Relaxed structures: Immm RbO(001) on Fd-3m MgSc2S4(110)

3 cells of RbO(001) on 1 of MgSc2S4(110), with [110] along [1-10]; the film is strained by +4.9% and +3.2% in the plane and −2.2% along its normal. The learned potential PET-MAD placed the film on the substrate, for up to three pairs of terminations. DFT then relaxed up to 6 Å on each side of the interface, with the rest of the substrate held and the rest of the film rigid, and the same atoms of each slab alone.

The interface (10 Mg, 36 O, 36 Rb, 40 S and 20 Sc atoms), relaxed in r2SCAN+rVV10:
142
Lattice="7.5195 0 0 0 10.6342 0 0 0 53.76" pbc="T T F"
S 3.776 6.367 6.949
S 3.757 1.553 7.285
Sc 3.76 4.106 7.469
Mg 3.76 7.926 8.779
S 1.801 9.395 9.025
S 5.714 9.401 9.03
Sc 2.06 1.17 9.127
Sc 5.458 1.175 9.127
S 1.918 3.827 9.081
S 5.599 3.829 9.086
Mg -0.001 5.178 9.353
S 0.001 1.29 10.679
Sc 0 9.346 10.792
S 3.757 1.477 10.899
Sc 3.76 4.069 10.978
S 3.759 6.582 11.001
S 7.518 6.778 11.039
Mg 3.76 0 12.789
Mg 0 2.659 12.789
S 1.991 4.066 12.789
S 5.529 4.066 12.789
Sc 1.88 6.646 12.789
Sc 5.64 6.646 12.789
S 1.769 9.226 12.789
S 5.751 9.226 12.789
S 3.76 6.568 14.558
S 0 6.725 14.558
Sc 3.76 3.988 14.669
Sc 0 9.305 14.669
S 0 1.251 14.78
S 3.76 1.408 14.78
Sc 1.88 1.329 16.549
Sc 5.64 1.329 16.549
S 1.991 3.909 16.549
S 5.529 3.909 16.549
Mg 0 5.317 16.549
Mg 3.76 7.976 16.549
S 1.769 9.383 16.549
S 5.751 9.383 16.549
S 0 1.251 18.318
S 3.76 1.408 18.318
Sc 3.76 3.988 18.429
Sc 0 9.305 18.429
S 3.76 6.568 18.54
S 0 6.725 18.54
Mg 7.51 2.61 20.207
Mg 3.77 10.565 20.25
Sc 1.876 6.726 20.314
Sc 5.656 6.716 20.313
S 1.741 9.268 20.3
S 5.801 9.27 20.339
S 1.928 4.118 20.446
S 5.573 4.112 20.389
S 3.764 1.549 22.095
S 3.776 6.665 22.055
S 0.008 6.766 22.111
Sc 3.791 4.157 22.318
Sc 0.04 9.371 22.306
S 0.041 1.427 22.367
Mg 0.127 4.38 22.71
Sc 2.12 1.343 23.934
Sc 5.446 1.34 23.863
S 1.887 9.503 23.956
S 5.676 3.9 24.076
Mg 3.879 8.035 24.128
S 5.857 9.531 24.138
S 2.007 3.922 24.164
S 3.803 1.442 25.723
Rb 7.287 6.638 25.762
Sc 3.947 4.156 26.112
S 3.864 6.64 26.05
Rb 1.904 9.033 27.126
Rb 6.29 10.594 27.345
O 5.09 3.74 27.704
O 6.852 8.174 27.99
O 3.695 4.123 28.06
O 0.293 7.116 28.404
O 1.109 0.603 28.665
Rb 5.457 6.107 29.164
O 2.315 10.574 29.162
Rb 3.083 2.248 29.917
Rb 1.935 5.734 29.915
Rb 6.906 2.372 30.003
Rb 4.34 9.338 30.095
Rb 0.469 9.065 30.271
O 6.275 0.068 31.622
O 1.321 3.56 31.632
O 3.892 7.053 31.64
O 5.061 0.935 31.725
O 2.651 7.896 31.724
O 0.114 4.441 31.753
Rb 7.025 2.2 33.345
Rb 2.012 5.744 33.345
Rb 4.518 9.289 33.345
Rb 3.266 2.2 33.428
Rb 5.773 5.745 33.428
Rb 0.76 9.289 33.428
O 2.647 0.012 35.101
O 1.388 0.848 35.106
O 5.153 3.556 35.101
O 3.895 4.393 35.106
O 0.14 7.101 35.101
O 6.401 7.938 35.106
Rb 3.265 2.2 36.779
Rb 5.771 5.744 36.779
Rb 0.758 9.289 36.779
Rb 7.026 2.2 36.861
Rb 2.013 5.745 36.861
Rb 4.519 9.289 36.861
O 6.407 0.012 38.534
O 5.148 0.848 38.54
O 1.393 3.556 38.534
O 0.135 4.393 38.54
O 3.9 7.101 38.534
O 2.642 7.938 38.54
Rb 7.025 2.2 40.212
Rb 2.012 5.744 40.212
Rb 4.518 9.289 40.212
Rb 3.266 2.2 40.295
Rb 5.773 5.745 40.295
Rb 0.76 9.289 40.295
O 5.139 3.536 41.95
O 0.126 7.081 41.95
O 2.632 10.625 41.95
O 1.399 0.863 41.956
O 3.906 4.408 41.956
O 6.412 7.953 41.956
Rb 7.019 2.195 43.597
Rb 2.006 5.74 43.597
Rb 4.513 9.285 43.597
Rb 3.264 2.198 43.722
Rb 5.771 5.743 43.722
Rb 0.758 9.288 43.722
O 5.154 0.86 45.283
O 1.377 3.53 45.278
O 0.141 4.405 45.283
O 3.884 7.074 45.278
O 2.647 7.949 45.283
O 6.391 10.619 45.278
Rb 7.03 2.195 46.812
Rb 2.017 5.739 46.812
Rb 4.524 9.284 46.812

The strained slab of Immm RbO(001) alone (36 O and 36 Rb atoms), relaxed in r2SCAN+rVV10:
72
Lattice="7.5195 0 0 0 10.6342 0 0 0 33.6" pbc="T T F"
Rb 3.281 2.182 6.856
Rb 5.787 5.727 6.856
Rb 0.774 9.272 6.856
O 1.409 0.846 8.323
O 5.144 3.522 8.326
O 3.915 4.391 8.323
O 0.131 7.067 8.326
O 6.422 7.936 8.323
O 2.637 10.612 8.326
Rb 7.036 2.186 9.874
Rb 2.023 5.731 9.874
Rb 4.529 9.275 9.874
Rb 3.274 2.185 10.059
Rb 5.78 5.73 10.059
Rb 0.767 9.275 10.059
O 5.168 0.848 11.656
O 1.382 3.526 11.659
O 0.155 4.393 11.656
O 3.888 7.071 11.659
O 2.661 7.938 11.656
O 6.395 10.616 11.659
Rb 7.033 2.188 13.325
Rb 2.02 5.733 13.325
Rb 4.527 9.278 13.325
Rb 3.275 2.188 13.408
Rb 5.781 5.733 13.408
Rb 0.768 9.278 13.408
O 2.655 0 15.081
O 1.397 0.837 15.086
O 5.162 3.545 15.081
O 3.903 4.382 15.086
O 0.149 7.09 15.081
O 6.41 7.926 15.086
Rb 3.274 2.188 16.759
Rb 7.035 2.188 16.841
Rb 2.022 5.733 16.841
Rb 5.78 5.733 16.759
Rb 0.767 9.278 16.759
Rb 4.528 9.278 16.841
O 6.415 0 18.514
O 5.157 0.837 18.52
O 1.402 3.545 18.514
O 0.144 4.382 18.52
O 3.909 7.09 18.514
O 2.65 7.926 18.52
Rb 7.033 2.188 20.192
Rb 2.02 5.733 20.192
Rb 4.527 9.278 20.192
Rb 3.275 2.188 20.275
Rb 5.781 5.733 20.275
Rb 0.768 9.278 20.275
O 1.408 0.852 21.936
O 5.147 3.525 21.93
O 3.914 4.397 21.936
O 0.135 7.069 21.93
O 6.421 7.942 21.936
O 2.641 10.614 21.93
Rb 7.028 2.184 23.577
Rb 2.015 5.729 23.577
Rb 4.521 9.274 23.577
Rb 3.273 2.187 23.702
Rb 5.779 5.732 23.702
Rb 0.766 9.277 23.702
O 5.162 0.849 25.264
O 1.386 3.518 25.258
O 0.149 4.393 25.264
O 3.893 7.063 25.258
O 2.656 7.938 25.264
O 6.399 10.608 25.258
Rb 7.039 2.183 26.792
Rb 2.026 5.728 26.792
Rb 4.532 9.273 26.792
